Relaxed point defects in In2Sc2Ir4Ba5Sr7O24 (P2)

Each is one defect in a periodic cell, named by the atoms that it adds and removes. Nearby atoms may have rearranged, and its site needn't be the most stable one. Unless it was free, the lattice is the bulk crystal's, which may come from another functional.

Ir in place of one O atom (Ba10In4Ir9O47Sc4Sr14, charge -3), loosely relaxed in r2SCAN:
88
Lattice="-6.4128 0 9.502 7.3206 0 9.4998 -6.8667 9.8677 0.0011" pbc="T T T"
O -1.387 1.708 1.385
O -3.071 5.768 1.994
Ir -5.025 5.098 2.315
O -6.614 9.104 2.371
Ba -2.474 3.203 3.077
O -5.608 6.659 3.551
O -4.745 4.214 4.168
O -1.359 0.873 4.303
In -6.665 5.115 4.741
Sr -3.199 6.326 4.76
Sr -6.655 8.6 4.759
Sc -3.182 9.817 4.759
O 1.814 0.865 5.213
O -1.648 4.184 5.34
O -7.709 6.657 5.936
O -0.815 6.655 5.948
O -4.165 8.253 5.874
Ba -0.524 1.871 6.478
Ba -3.949 3.188 6.46
O -2.714 0.581 6.798
O 4.071 0.586 6.807
O -6.349 4.529 6.811
O 0.59 4.484 6.865
Ir -4.712 0.03 7.112
Ir -8.334 5.083 7.14
Ir -4.748 9.837 7.086
Ir -1.382 5.082 7.193
O -6.708 9.179 7.435
O -3.349 5.752 7.463
Sr -5.566 6.81 7.744
Sr -8.994 8.075 7.68
Sr -2.082 8.12 7.817
O 1.539 1.537 8.357
O -1.93 3.458 8.418
O -11.005 8.788 8.814
Ir -4.985 2.02 8.906
O -4.43 8.91 8.923
O -1.14 6.013 9.026
O -8.071 6.109 8.953
Sr -2.579 1.13 9.413
Sc -3.063 4.974 9.443
Sr 3.898 1.317 9.547
Ba 0.474 3.766 9.499
Sc -9.915 5.121 9.473
In -6.323 9.806 9.527
In 0.424 9.822 9.533
Ba -6.759 3.893 9.671
O -4.925 6.016 9.99
O 1.967 6.041 9.983
O -8.251 8.881 10.091
O -1.78 8.898 10.175
O -3.971 3.405 10.59
O 2.947 3.5 10.59
O -0.481 1.534 10.705
Sr -0.438 6.895 11.224
Sr -10.758 8.156 11.178
Sr -7.277 6.859 11.278
Sr -3.828 8.049 11.254
O -2.635 5.654 11.458
O -6.048 9.161 11.62
Ir -4.593 5.037 11.812
Ir -8.004 9.826 11.939
Ir -1.283 9.838 11.973
O 0.319 4.494 12.148
O -3.096 0.572 12.215
O 3.626 0.568 12.223
O -6.566 4.496 12.242
Ba -5.426 1.798 12.326
Ba 1.484 1.889 12.526
Ba -1.978 3.155 12.455
O -5.151 6.634 13.037
O -1.787 8.195 13.139
O -8.62 8.251 13.14
O -4.264 4.132 13.66
O -0.867 0.884 13.786
Sr -2.768 6.281 14.214
In -6.16 5.111 14.281
Sr -6.133 8.606 14.269
Sc -2.783 9.789 14.287
O 2.247 0.932 14.752
O -1.271 4.153 14.791
O -3.714 8.194 15.267
Ba -3.554 3.15 15.988
Ba -0.052 1.849 16.111
O -6.247 9.137 16.664
O -2.976 5.713 16.94
Sr -5.096 6.944 17.249
O -1.712 3.5 17.866

Ir in place of one O atom (Ba10In4Ir9O47Sc4Sr14, charge -2, atomic moments summing to 0.7 μB), loosely relaxed in r2SCAN:
88
Lattice="-6.4128 0 9.502 7.3206 0 9.4998 -6.8667 9.8677 0.0011" pbc="T T T"
In -0.025 0.051 0.043
O -1.358 1.668 1.345
O -3.069 5.758 1.993
O -6.614 9.119 2.184
Ir -5.024 5.09 2.315
Ba -2.466 3.19 3.066
O -5.626 6.668 3.529
O -4.739 4.218 4.171
O -1.375 0.846 4.293
In -6.666 5.12 4.743
Sr -6.663 8.602 4.726
Sr -3.198 6.319 4.758
Sc -3.184 9.814 4.759
O 1.795 0.848 5.207
O -1.656 4.185 5.333
O -7.713 6.67 5.94
O -4.168 8.251 5.869
O -0.8 6.66 5.958
Ba -0.536 1.861 6.478
Ba -3.959 3.196 6.461
O -2.739 0.568 6.807
O 4.071 0.59 6.801
O -6.355 4.531 6.813
O 0.582 4.471 6.856
Ir -8.34 5.091 7.14
Ir -4.749 9.835 7.083
Ir -4.732 0.033 7.155
Ir -1.384 5.079 7.189
O -6.711 9.173 7.443
O -3.351 5.753 7.46
Sr -5.576 6.817 7.738
Sr -9.036 8.074 7.706
Sr -2.112 8.106 7.791
O 1.533 1.534 8.35
O -1.946 3.457 8.412
Ir -4.962 2.048 8.937
O -11.144 8.787 8.883
O -4.399 8.929 8.931
O -1.135 6.017 9.021
O -8.084 6.116 8.954
Sr -2.567 1.13 9.434
Sc -3.055 4.992 9.438
Sr 3.883 1.337 9.521
Ba 0.471 3.747 9.496
Sc -9.921 5.115 9.475
In -6.317 9.801 9.53
Ba -6.77 3.912 9.668
O -4.92 6.028 9.986
O 1.959 6.029 9.983
O -8.263 8.881 10.096
O -1.588 8.943 10.086
O -3.97 3.411 10.563
O 2.95 3.489 10.598
O -0.472 1.527 10.712
Sr -0.425 6.847 11.229
Sr -10.721 8.13 11.199
Sr -3.795 8.057 11.241
Sr -7.267 6.863 11.285
O -2.633 5.665 11.449
O -6.038 9.154 11.623
Ir -4.59 5.045 11.803
Ir -7.996 9.821 11.948
Ir -1.272 9.826 11.951
O -3.09 0.572 12.219
O 3.642 0.554 12.232
O -6.56 4.492 12.236
O 0.323 4.484 12.152
Ba -5.404 1.821 12.334
Ba 1.488 1.883 12.532
Ba -1.971 3.159 12.455
O -5.145 6.64 13.032
O -8.618 8.248 13.146
O -1.784 8.189 13.128
O -4.262 4.136 13.65
O -0.853 0.872 13.798
Sr -2.774 6.282 14.221
In -6.16 5.109 14.274
Sr -6.132 8.609 14.309
Sc -2.792 9.776 14.299
O 2.249 0.923 14.779
O -1.271 4.159 14.79
O -3.739 8.194 15.298
Ba -3.563 3.15 15.977
Ba -0.06 1.874 16.108
O -2.981 5.717 16.941
O -6.264 9.148 16.857
Sr -5.112 6.899 17.246
O -1.716 3.5 17.86

Ir in place of one Ba atom (Ba9In4Ir9O48Sc4Sr14, charge +1, atomic moments summing to 1.9 μB), loosely relaxed in r2SCAN:
88
Lattice="-6.4128 0 9.502 7.3206 0 9.4998 -6.8667 9.8677 0.0011" pbc="T T T"
O -1.131 1.491 1.08
O -3.053 5.701 2.047
O -6.484 9.298 2.029
Ir -5.014 5.037 2.343
Ir -8.453 9.847 2.388
Ba -2.248 3.158 2.968
Ir 1.306 0.662 3.376
O -5.656 6.617 3.544
O -0.676 0.806 4.033
O -4.71 4.138 4.188
Sr -3.219 6.286 4.749
In -6.653 5.027 4.772
Sc -3.213 9.788 4.804
Sr -6.686 8.389 4.921
O 1.92 1.145 5.238
O -1.697 4.174 5.311
O -0.807 6.656 5.947
O -4.169 8.265 5.918
O -7.691 6.587 6.048
Ba -0.525 1.9 6.437
Ba -4.016 3.18 6.511
O -2.776 0.586 6.639
O 4.06 0.567 6.847
O 0.547 4.487 6.843
O -6.319 4.429 6.884
Ir 2.09 0.005 7.092
Ir -8.282 5.031 7.232
Ir -1.414 5.076 7.163
O -6.747 9.196 7.409
O -3.372 5.739 7.476
Sr -5.593 6.796 7.804
Sr -9.044 8.087 7.802
Sr -2.154 8.084 7.771
O -5.324 1.55 8.299
O 1.487 1.563 8.337
O -2.054 3.479 8.384
O -11.317 8.956 8.932
O -4.492 8.963 8.901
O -7.957 5.996 9.046
O -1.076 6.031 8.99
In 0.384 0.003 9.479
Sr -3.053 1.394 9.539
Sr 3.863 1.36 9.487
Ba 0.424 3.721 9.514
Sc -9.842 5.047 9.538
Sc -2.966 5.105 9.483
Ba -6.366 3.65 9.613
O 1.995 6.005 10.016
O -4.855 6.072 10.009
O -1.588 8.913 10.094
O -8.444 8.958 10.054
O 2.969 3.442 10.633
O -3.861 3.579 10.56
O -0.679 1.549 10.654
Sr -7.269 6.852 11.242
Sr -10.666 8.032 11.218
Sr -3.826 8.137 11.209
Sr -0.382 6.808 11.252
O -2.598 5.8 11.526
O -6.191 9.22 11.584
Ir -4.535 5.137 11.819
Ir -8.141 9.855 11.899
O -3.254 0.693 12.045
O -6.485 4.59 12.137
O 3.777 0.59 12.247
O 0.326 4.432 12.175
Ba 1.472 1.88 12.467
Ba -2.087 3.16 12.522
O -5.146 6.732 12.992
O -8.721 8.27 13.112
O -1.697 8.288 13.179
O -4.213 4.334 13.685
O -0.947 0.859 13.765
In -6.165 5.113 14.232
Sr -6.231 8.591 14.236
Sc -2.84 9.736 14.239
Sr -2.717 6.313 14.261
O 2.193 0.821 14.701
O -1.253 4.151 14.854
O -3.763 8.235 15.342
Ba -0.141 1.875 16.029
Ba -3.559 3.265 16.032
Ir -4.297 9.836 16.56
O -6.253 9.184 16.913
O -2.904 5.746 17.038
Sr -5.127 6.828 17.272
O -1.607 3.44 17.959
In 0.899 0.026 18.942

Ir in place of one Sr atom (Ba10In4Ir9O48Sc4Sr13, charge +1), loosely relaxed in r2SCAN:
88
Lattice="-6.4128 0 9.502 7.3206 0 9.4998 -6.8667 9.8677 0.0011" pbc="T T T"
O -1.135 1.454 1.091
O -3.042 5.747 2.032
O -6.632 9.108 2.038
Ir -5.004 5.078 2.325
Ba 0.987 1.864 3.007
Ba -2.393 3.211 2.969
O -5.616 6.655 3.543
O -1.244 0.902 4.227
O -4.725 4.173 4.18
Sr -3.205 6.299 4.725
In -6.648 5.093 4.758
Sr -6.635 8.57 4.779
Sc -3.214 9.821 4.774
O 1.783 0.838 5.347
O -1.691 4.152 5.298
O -4.146 8.231 5.922
O -7.637 6.644 6.003
O -0.778 6.638 5.955
Ba -0.557 1.833 6.55
Ba -4.016 3.154 6.481
O -2.807 0.581 6.784
O 0.585 4.441 6.824
O 4.078 0.558 6.85
O -6.305 4.447 6.857
Ir -1.378 5.032 7.148
Ir -11.626 9.841 7.118
Ir -8.27 5.065 7.199
Ir -4.728 9.791 7.168
O -3.368 5.661 7.417
O -6.693 9.144 7.498
Sr -2.08 8.042 7.634
Sr -5.593 6.804 7.695
Sr -9.012 8.086 7.779
O 1.54 1.499 8.397
O -5.311 1.561 8.38
O -2.016 3.438 8.366
O -7.92 6.011 9.033
O -0.976 5.954 8.98
O -11.27 8.957 8.962
O -4.459 8.956 9.078
Sc -2.901 5.099 9.385
In -6.334 0.004 9.534
Sr -2.968 1.357 9.5
Ba -6.42 3.713 9.504
Ba 0.488 3.7 9.501
Sc -9.828 5.087 9.519
Sr 3.832 1.329 9.581
In -6.458 9.848 9.578
O 2.021 6.033 9.998
O -4.844 6.186 10.05
O -8.444 8.972 10.084
Ir -3.484 7.678 10.264
O -1.869 8.838 10.303
O 2.967 3.483 10.598
O -3.851 3.597 10.553
O -0.674 1.585 10.663
Sr -0.332 6.811 11.25
Sr -10.664 8.091 11.242
Sr -7.22 6.909 11.279
O -2.734 6.059 11.368
O -6.223 9.255 11.638
Ir -4.563 5.161 11.812
Ir -1.279 0.027 11.927
Ir -1.248 9.812 11.958
O -6.475 4.431 12.118
O 0.326 4.489 12.149
O -3.252 0.621 12.238
O 3.774 0.733 12.301
Ba 1.479 1.852 12.491
Ba -1.949 3.188 12.489
O -5.248 6.614 13.074
O -8.689 8.294 13.14
O -1.648 8.3 13.286
O -4.234 4.18 13.619
O -0.945 0.932 13.781
In -6.185 5.073 14.243
Sr -2.803 6.393 14.19
Sr -6.123 8.598 14.168
Sc -2.753 9.818 14.246
O 2.207 0.854 14.76
O -1.26 4.197 14.825
O -3.754 8.265 15.384
Ba -0.121 1.855 16.049
Ba -3.533 3.2 16.017
O -2.895 5.742 17.011
O -6.266 9.187 17.03
Sr -5.095 6.825 17.254
O -1.606 3.465 17.933

In in place of one O atom (Ba10In5Ir8O47Sc4Sr14, charge +1), loosely relaxed in r2SCAN:
88
Lattice="-6.4128 0 9.502 7.3206 0 9.4998 -6.8667 9.8677 0.0011" pbc="T T T"
O -1.087 1.551 1.142
O -3.072 5.742 2.03
O -6.543 9.206 2.06
Ir -5.024 5.062 2.375
Ba -2.372 3.242 2.976
O -5.608 6.648 3.593
O -1.314 0.942 4.226
O -4.672 4.131 4.221
Sc -3.138 0.077 4.657
In -6.522 5.05 4.85
Sr -3.198 6.312 4.774
Sr -6.63 8.606 4.776
Sc -3.265 9.846 4.774
O 1.766 0.911 5.246
O -1.661 4.182 5.307
O -4.184 8.287 5.889
O -7.641 6.626 5.955
O -0.831 6.666 5.983
Ba -0.568 1.882 6.533
Ba -4.038 3.125 6.55
O -2.816 0.53 6.74
O 4.062 0.624 6.817
O -6.326 4.47 6.937
O 0.535 4.479 6.884
Ir 2.107 0.011 7.108
Ir -8.303 5.086 7.208
Ir -1.435 5.064 7.161
O -3.397 5.725 7.442
O -6.715 9.199 7.436
Sr -5.568 6.856 7.76
Sr -2.202 8.123 7.781
Sr -8.918 8.107 7.888
Sr 1.009 6.788 8.085
O 1.52 1.574 8.369
O -5.342 1.657 8.447
O -2.077 3.45 8.377
O -11.298 8.891 8.932
O -7.987 6.047 9.022
O -1.144 6.014 9.006
O -4.427 8.975 8.951
In -6.362 0.046 9.465
Sr -3.043 1.328 9.464
Sr 3.88 1.365 9.504
Ba -6.441 3.748 9.543
Ba 0.407 3.691 9.543
Sc -9.877 5.095 9.543
Sc -3.015 5.068 9.455
In -6.406 9.861 9.509
O -4.895 6.037 9.965
O -1.489 8.957 10.043
O 1.925 6.015 10.103
O -8.406 8.963 10.077
O -0.641 1.544 10.641
O -3.875 3.489 10.616
O 2.922 3.481 10.614
Sr -7.263 6.843 11.24
Sr -0.332 6.909 11.186
Sr -3.836 8.115 11.226
Sr -10.683 8.107 11.257
O -2.593 5.8 11.362
O -6.132 9.216 11.576
Ir -4.54 5.113 11.795
Ir -8.102 9.856 11.9
Ir -1.186 9.863 11.88
O 3.733 0.651 12.143
O -3.194 0.594 12.189
O -6.474 4.473 12.186
O 0.299 4.506 12.248
Ba -1.948 3.031 12.439
Ba -5.408 1.902 12.472
Ba 1.481 1.87 12.486
O -5.286 6.723 12.921
O -8.717 8.284 13.121
O -1.777 8.283 13.154
O -4.176 4.212 13.638
Sr -2.099 5.899 13.679
O -0.936 0.885 13.779
Sr -6.45 8.651 14.179
In -6.103 5.158 14.277
O 2.242 0.735 14.67
O -1.135 4.04 14.878
In -3.851 7.365 15.271
Ba -3.569 3.264 16.014
Ba -0.091 1.837 16.09
Ir -4.27 9.578 16.472
O -6.279 9.137 16.938
O -2.945 5.841 17.099
O -1.644 3.511 17.946

In in place of one O atom (Ba10In5Ir8O47Sc4Sr14, charge +3), loosely relaxed in r2SCAN:
88
Lattice="-6.4128 0 9.502 7.3206 0 9.4998 -6.8667 9.8677 0.0011" pbc="T T T"
O -1.037 1.539 1.128
O -3.041 5.732 1.951
O -6.556 9.195 2.091
Ir -4.99 5.072 2.334
Ba -2.357 3.271 2.951
O -5.575 6.65 3.563
O -1.317 0.983 4.233
O -4.639 4.148 4.182
Sc -3.14 0.152 4.658
In -6.476 5.055 4.822
Sr -3.197 6.325 4.774
Sr -6.607 8.619 4.767
Sc -3.282 9.853 4.764
O 1.76 0.911 5.252
O -1.678 4.166 5.343
O -7.601 6.633 5.913
O -4.187 8.288 5.887
O -0.768 6.649 5.974
Ba -4.005 3.172 6.526
Ba -0.576 1.865 6.567
O -2.839 0.539 6.758
O 4.058 0.612 6.806
O 0.551 4.483 6.914
O -6.322 4.466 6.953
Ir 2.106 0.005 7.113
Ir -8.295 5.105 7.126
Ir -1.426 5.074 7.189
O -6.71 9.198 7.446
O -3.386 5.74 7.467
Sr -5.558 6.866 7.774
Sr -8.901 8.142 7.845
Sr -2.223 8.13 7.788
Sr 0.967 6.805 8.102
O -5.268 1.446 8.233
O 1.525 1.565 8.377
O -2.096 3.479 8.418
O -11.322 8.87 8.921
O -1.149 6.03 9.027
O -8.021 6.059 8.962
O -4.421 8.975 8.955
Sr -3.002 1.31 9.487
Sr 3.88 1.38 9.496
Ba 0.418 3.687 9.543
Ba -6.433 3.761 9.515
Sc -9.877 5.111 9.486
Sc -3.014 5.099 9.482
In -6.388 9.849 9.526
In -13.255 9.852 9.495
O 1.969 6.01 10.041
O -4.875 6.076 10.052
O -1.502 8.947 10.078
O -8.404 8.959 10.067
O -0.629 1.53 10.641
O 2.963 3.506 10.572
O -3.981 3.553 10.632
Sr -7.27 6.858 11.19
Sr -0.313 6.882 11.219
Sr -3.795 8.151 11.23
Sr -10.678 8.105 11.257
O -2.525 5.75 11.426
O -6.134 9.161 11.613
Ir 5.677 0.009 11.901
Ir -4.473 5.155 11.892
Ir -8.109 9.851 11.896
O 3.742 0.698 12.146
O -3.196 0.608 12.157
O 0.341 4.508 12.223
O -6.446 4.623 12.241
Ba -1.937 3.047 12.424
Ba -5.39 1.904 12.495
Ba 1.484 1.879 12.476
O -8.726 8.279 13.113
O -1.852 8.316 13.22
O -4.865 6.759 13.311
O -4.152 4.218 13.7
O -0.962 0.901 13.762
Sr -2.11 5.927 13.764
Sr -6.513 8.714 14.195
In -6.142 5.068 14.328
O 2.222 0.779 14.697
O -1.088 4.049 14.82
In -3.967 7.409 15.227
Ba -0.131 1.854 16.05
Ba -3.56 3.198 16.015
Ir -4.314 9.645 16.514
O -2.962 5.951 16.701
O -6.303 9.149 16.944
O -1.653 3.549 17.886

In in place of one O atom (Ba10In5Ir8O47Sc4Sr14, charge -1), loosely relaxed in r2SCAN:
88
Lattice="-6.4128 0 9.502 7.3206 0 9.4998 -6.8667 9.8677 0.0011" pbc="T T T"
O -1.102 1.566 1.196
O -3.015 5.745 2.006
O -6.554 9.166 2.137
Ir -4.968 5.084 2.319
Ba -2.38 3.178 2.992
O -5.564 6.678 3.528
O -4.69 4.2 4.183
O -1.254 0.928 4.262
In -6.608 5.163 4.723
Sr -6.599 8.632 4.748
Sr -3.142 6.352 4.793
Sc -10.016 9.858 4.828
Sc -3.077 9.802 4.873
O 1.854 0.844 5.248
O -1.664 4.174 5.316
O -0.7 6.606 5.989
O -7.647 6.689 5.956
O -4.158 8.249 5.962
Ba -0.49 1.89 6.503
Ba -3.969 3.139 6.482
O -2.604 0.624 6.803
O -6.288 4.524 6.813
O 3.991 0.86 6.856
O 0.584 4.479 6.889
Ir 2.11 0.016 7.129
Ir -1.393 5.042 7.192
Ir -8.261 5.112 7.168
O -6.702 9.158 7.407
O -3.414 5.585 7.498
Sr -9.025 8.157 7.739
Sr -5.69 6.811 7.751
Sr -2.666 7.795 8.196
O -5.305 1.611 8.282
O 1.518 1.586 8.37
O -2.033 3.422 8.406
O -11.19 8.947 8.885
O -7.925 6.035 8.998
O -4.557 8.996 9.019
O -1.129 5.945 9.051
Sr -2.995 1.291 9.413
In 0.392 0.014 9.474
Sr 3.946 1.29 9.479
Ba -6.398 3.67 9.495
Ba 0.46 3.734 9.517
Sc -2.983 4.957 9.526
Sc -9.815 5.085 9.513
In 0.411 9.792 9.545
O -4.82 6.009 9.968
O 2.036 6.016 9.991
O -8.398 8.93 10.06
O -1.845 8.812 10.285
O -0.652 1.571 10.63
O -3.903 3.402 10.601
O 2.998 3.484 10.583
Sr -7.258 6.831 11.212
Sr -0.418 6.873 11.236
Sr -10.674 8.125 11.224
Sr -3.865 8.102 11.329
O -2.587 5.689 11.523
O -6.109 9.216 11.524
Ir -4.541 5.032 11.803
Ir -8.079 9.866 11.896
Ir -1.225 9.841 11.959
O -6.514 4.456 12.14
O 3.711 0.603 12.245
O 0.373 4.492 12.158
O -3.147 0.562 12.254
Ba 1.513 1.903 12.429
Ba -5.363 1.827 12.486
Ba -1.947 3.162 12.477
O -5.139 6.607 12.979
O -8.602 8.261 13.114
O -1.753 8.27 13.186
O -0.866 0.977 13.709
O -4.261 4.157 13.673
Sr -6.044 8.618 13.905
Sr -2.726 6.326 14.234
In -6.164 5.089 14.252
O 2.277 0.906 14.666
O -1.245 4.252 14.787
O -3.689 8.259 15.323
Ba -0.104 2.114 15.92
Ba -3.566 3.223 16.03
Ir -4.363 9.831 16.522
In -6.876 9.092 16.581
O -2.879 5.76 16.995
Sr -5.012 6.795 17.288
O -1.575 3.518 17.903

In in place of one O atom (Ba10In5Ir8O47Sc4Sr14, charge -3), loosely relaxed in r2SCAN:
88
Lattice="-6.4128 0 9.502 7.3206 0 9.4998 -6.8667 9.8677 0.0011" pbc="T T T"
O -1.375 1.756 1.414
O -3.059 5.759 1.983
O -6.632 9.081 2.245
Ir -5.014 5.093 2.31
Ba -2.474 3.201 3.091
O -5.596 6.668 3.528
O -4.735 4.215 4.173
O -1.344 0.872 4.273
In -6.647 5.128 4.743
Sr -3.208 6.336 4.72
Sr -6.642 8.604 4.718
Sc -3.183 9.81 4.739
O 1.815 0.86 5.195
O -1.687 4.179 5.35
O -7.684 6.668 5.934
O -4.15 8.247 5.868
O -0.851 6.642 5.952
Ba -0.51 1.857 6.442
Ba -3.989 3.213 6.462
O -2.716 0.557 6.773
O 4.08 0.592 6.786
O -6.328 4.533 6.816
O 0.562 4.458 6.857
Ir -8.316 5.095 7.142
Ir -11.566 9.817 7.073
Ir -4.736 9.84 7.068
Ir -1.413 5.067 7.197
O -6.693 9.174 7.402
O -3.369 5.739 7.481
Sr -5.57 6.821 7.741
Sr -9.003 8.073 7.662
Sr -2.13 8.082 7.747
O 1.557 1.546 8.331
O -1.998 3.456 8.413
O -11.091 8.68 8.753
In -5.199 1.755 8.879
O -8.076 6.144 8.949
O -4.407 8.923 8.911
O -1.136 6.004 9.034
Sr -2.472 1.193 9.359
Sr 3.94 1.359 9.513
Ba 0.473 3.755 9.488
Sc -3.034 5.038 9.514
Sc -9.93 5.137 9.468
In 0.138 9.731 9.506
In -6.318 9.82 9.495
Ba -6.829 4.022 9.751
O -4.909 6.035 10.003
O 1.954 6.029 9.98
O -8.273 8.913 10.048
O -1.727 8.821 10.162
O 2.947 3.5 10.578
O -0.468 1.558 10.72
O -3.761 3.549 10.745
Sr -10.773 8.219 11.108
Sr -0.415 6.835 11.257
Sr -7.285 6.909 11.296
Sr -3.833 8.083 11.264
O -2.63 5.792 11.517
O -6.052 9.182 11.579
Ir -4.556 5.103 11.858
Ir -8.007 9.83 11.919
Ir -1.266 9.842 11.967
O 0.333 4.491 12.144
O -3.088 0.574 12.242
O 3.65 0.566 12.229
Ba -5.382 1.824 12.302
O -6.519 4.459 12.274
Ba 1.51 1.879 12.493
Ba -1.936 3.15 12.495
O -5.279 6.675 13.015
O -8.625 8.247 13.112
O -1.703 8.198 13.128
O -4.234 4.207 13.701
O -0.851 0.856 13.759
Sr -2.701 6.254 14.156
In -6.175 5.125 14.286
Sr -6.125 8.608 14.268
Sc -2.79 9.752 14.281
O 2.266 0.93 14.742
O -1.245 4.152 14.811
O -3.721 8.098 15.101
Ba -0.107 1.875 16.012
Ba -3.555 3.164 15.988
O -6.214 9.034 16.697
O -2.96 5.708 16.928
Sr -5.088 6.87 17.186
O -1.711 3.53 17.872

In in place of one O atom (Ba10In5Ir8O47Sc4Sr14, charge +2, atomic moments summing to 0.9 μB), loosely relaxed in r2SCAN:
88
Lattice="-6.4128 0 9.502 7.3206 0 9.4998 -6.8667 9.8677 0.0011" pbc="T T T"
O -1.064 1.544 1.135
O -3.064 5.738 1.998
O -6.552 9.198 2.077
Ir -5.015 5.063 2.361
Ba -2.37 3.253 2.965
O -5.6 6.644 3.586
O -1.318 0.958 4.229
O -4.665 4.134 4.205
Sc -3.138 0.104 4.658
In -6.515 5.05 4.837
Sr -3.205 6.314 4.772
Sr -6.626 8.607 4.776
Sc -3.273 9.844 4.771
O 1.763 0.911 5.249
O -1.672 4.178 5.32
O -7.641 6.629 5.942
O -4.189 8.285 5.888
O -0.814 6.66 5.985
Ba -0.571 1.876 6.545
Ba -4.019 3.145 6.528
O -2.826 0.529 6.748
O 4.056 0.619 6.813
O -6.326 4.464 6.936
O 0.537 4.484 6.893
Ir 2.103 0.007 7.11
Ir -8.3 5.091 7.183
Ir -1.434 5.068 7.172
O -6.715 9.195 7.44
O -3.395 5.727 7.453
Sr -5.568 6.853 7.769
Sr -2.218 8.125 7.782
Sr -8.906 8.117 7.882
Sr 0.973 6.79 8.114
O -5.308 1.533 8.327
O 1.521 1.568 8.373
O -2.085 3.458 8.389
O -11.313 8.881 8.936
O -7.993 6.04 9.008
O -1.152 6.015 9.018
O -4.427 8.97 8.951
In -6.382 0.008 9.483
Sr -3.02 1.317 9.476
Sr 3.879 1.373 9.498
Ba -6.425 3.731 9.514
Ba 0.41 3.684 9.548
Sc -9.881 5.106 9.516
Sc -3.016 5.072 9.463
In -6.4 9.852 9.515
O -4.895 6.035 9.995
O 1.936 6.012 10.085
O -1.499 8.947 10.061
O -8.405 8.957 10.076
O -0.639 1.535 10.64
O -3.922 3.501 10.617
O 2.936 3.493 10.595
Sr -7.254 6.839 11.23
Sr -0.329 6.893 11.208
Sr -3.818 8.127 11.22
Sr -10.682 8.103 11.262
O -2.575 5.782 11.384
O -6.134 9.194 11.589
Ir -4.521 5.124 11.825
Ir 5.677 0 11.889
Ir -8.105 9.851 11.9
O 3.734 0.667 12.144
O -3.195 0.598 12.18
O -6.466 4.518 12.197
O 0.31 4.503 12.239
Ba -1.942 3.036 12.432
Ba -5.406 1.902 12.485
Ba 1.48 1.875 12.48
O -5.142 6.724 13.025
O -8.719 8.278 13.118
O -1.806 8.295 13.174
O -4.166 4.239 13.662
Sr -2.116 5.915 13.705
O -0.946 0.886 13.773
Sr -6.473 8.671 14.179
In -6.13 5.126 14.291
O 2.233 0.743 14.679
O -1.131 4.05 14.857
In -3.896 7.374 15.288
Ba -3.571 3.236 16.015
Ba -0.115 1.842 16.069
Ir -4.296 9.617 16.501
O -6.296 9.134 16.946
O -2.948 5.879 16.981
O -1.648 3.522 17.926

In in place of one O atom (Ba10In5Ir8O47Sc4Sr14, charge -2, atomic moments summing to 0.5 μB), loosely relaxed in r2SCAN:
88
Lattice="-6.4128 0 9.502 7.3206 0 9.4998 -6.8667 9.8677 0.0011" pbc="T T T"
In -6.864 9.849 0.106
O -1.106 1.609 1.276
O -3.025 5.752 2.005
O -6.543 9.177 2.198
Ir -4.977 5.084 2.311
Ba -2.399 3.175 2.987
O -5.58 6.677 3.518
O -4.708 4.201 4.175
O -1.266 0.934 4.263
In -6.624 5.17 4.714
Sr -6.615 8.63 4.749
Sr -3.156 6.342 4.78
Sc -10.024 9.852 4.836
Sc -3.105 9.817 4.863
O 1.802 0.824 5.231
O -1.677 4.119 5.313
O -0.765 6.535 5.9
O -4.166 8.245 5.946
O -7.648 6.703 5.957
Ba -0.479 1.877 6.499
Ba -3.962 3.128 6.47
O -2.555 0.603 6.788
O 3.934 0.914 6.756
O -6.281 4.551 6.806
O 0.571 4.468 6.877
Ir 2.102 0.015 7.111
Ir -1.408 5.011 7.174
Ir -8.263 5.126 7.164
O -6.697 9.139 7.433
O -3.425 5.562 7.489
Sr -9.022 8.154 7.745
Sr -5.678 6.814 7.755
Sr -2.628 7.766 8.18
O -5.193 1.661 8.295
O 1.524 1.578 8.363
O -2.03 3.404 8.411
O -11.125 8.973 8.898
O -7.919 6.031 9.002
O -4.53 9 9.005
O -1.147 5.889 9.052
Sr -2.96 1.291 9.42
Sr 4.027 1.259 9.411
In 0.42 0.003 9.488
Ba -6.401 3.653 9.476
Ba 0.467 3.727 9.507
Sc -2.992 4.943 9.524
Sc -9.817 5.089 9.506
O -4.823 6.011 9.968
O 2.03 6.02 9.983
O -8.371 8.92 10.063
O -1.87 8.79 10.307
O -0.626 1.562 10.639
O -3.902 3.401 10.615
O 2.998 3.488 10.571
Sr -7.255 6.831 11.222
Sr -0.421 6.891 11.199
Sr -10.675 8.131 11.219
Sr -3.88 8.105 11.34
O -2.591 5.686 11.526
O -6.108 9.203 11.558
Ir -4.545 5.037 11.801
Ir -8.073 9.858 11.899
Ir -1.232 9.838 11.974
O -6.523 4.457 12.123
O 0.367 4.487 12.146
O -3.143 0.577 12.244
O 3.707 0.596 12.25
Ba 1.524 1.883 12.421
Ba -5.367 1.838 12.494
Ba -1.942 3.164 12.475
O -5.15 6.612 12.984
O -8.615 8.262 13.116
O -1.764 8.262 13.191
O -0.863 0.956 13.705
O -4.269 4.154 13.666
Sr -6.103 8.592 14.015
In -6.183 5.062 14.23
Sr -2.75 6.338 14.233
O 2.28 0.91 14.675
O -1.279 4.298 14.773
O -3.71 8.264 15.338
Ba -0.057 2.141 15.839
Ba -3.564 3.242 16.026
Ir -4.319 9.866 16.55
In -6.844 9.182 16.773
O -2.88 5.768 16.993
Sr -5.046 6.803 17.266
O -1.575 3.53 17.893
